Relaxed surfaces of Nb3Si (Pm-3n)

Miller indices refer to the conventional cell with roughly a = 5.1 Å. A slab's termination, or an adsorbate's site, needn't be the most stable one. Unless it was free, the lattice is the bulk crystal's, which may come from another functional.

A (211) slab (30 Nb and 10 Si atoms), relaxed in RPBE:
40
Lattice="7.2666 0 0 0 8.8998 0 0 0 24.2197" pbc="T T F"
Nb 2.568 3.835 7.612
Nb 4.699 8.285 7.612
Nb 1.904 0.503 7.935
Nb 5.363 4.952 7.935
Si 7.245 2.921 8.133
Si 0.022 7.371 8.133
Nb 4.417 2.263 8.498
Nb 2.849 6.713 8.498
Nb 6.314 0.729 9.484
Nb 0.953 5.179 9.484
Nb 1.845 2.18 9.956
Nb 5.422 6.63 9.956
Si 3.618 4.44 10.073
Si 3.648 8.89 10.073
Nb 6.31 3.757 10.556
Nb 0.957 8.206 10.556
Nb 4.546 2.202 11.556
Nb 2.721 6.652 11.556
Si 0 1.483 12.11
Nb 1.771 3.708 12.11
Si 0 5.933 12.11
Nb 5.495 8.158 12.11
Nb 2.721 0.764 12.663
Nb 4.546 5.214 12.663
Nb 6.31 3.66 13.664
Nb 0.957 8.11 13.664
Si 3.618 2.976 14.147
Si 3.648 7.426 14.147
Nb 5.422 0.787 14.264
Nb 1.845 5.236 14.264
Nb 0.953 2.238 14.736
Nb 6.314 6.688 14.736
Nb 2.849 0.703 15.721
Nb 4.417 5.153 15.721
Si 0.022 0.046 16.087
Si 7.245 4.495 16.087
Nb 5.363 2.464 16.285
Nb 1.904 6.914 16.285
Nb 2.568 3.581 16.607
Nb 4.699 8.031 16.607

A (211) slab with O added as an adsorbate (30 Nb, 1 O and 10 Si atoms), relaxed in RPBE with the first 22 atoms held:
41
Lattice="7.2666 0 0 0 8.8998 0 0 0 24.2197" pbc="T T F"
Nb 2.568 3.835 6.362
Nb 4.699 8.285 6.362
Nb 1.904 0.503 6.685
Nb 5.363 4.952 6.685
Si 7.245 2.921 6.883
Si 0.022 7.371 6.883
Nb 4.417 2.263 7.248
Nb 2.849 6.713 7.248
Nb 6.314 0.729 8.234
Nb 0.953 5.179 8.234
Nb 1.845 2.18 8.706
Nb 5.422 6.63 8.706
Si 3.618 4.44 8.823
Si 3.648 8.89 8.823
Nb 6.31 3.757 9.306
Nb 0.957 8.206 9.306
Nb 4.546 2.202 10.306
Nb 2.721 6.652 10.306
Si 0 1.483 10.86
Nb 1.771 3.708 10.86
Si 0 5.933 10.86
Nb 5.495 8.158 10.86
Nb 2.733 0.765 11.425
Nb 4.551 5.213 11.404
Nb 6.314 3.653 12.403
Nb 0.967 8.122 12.418
Si 3.612 2.987 12.885
Si 3.646 7.432 12.899
Nb 5.409 0.794 13.044
Nb 1.83 5.257 13.015
Nb 0.959 2.234 13.484
Nb 6.318 6.708 13.452
Nb 4.432 5.162 14.419
Nb 2.891 0.69 14.573
Si 0.032 0.048 14.831
Si 7.197 4.512 14.825
Nb 5.328 2.515 15.106
Nb 1.948 6.916 15.051
Nb 2.476 3.593 15.373
Nb 4.737 7.88 15.38
O 3.582 2.035 16.094
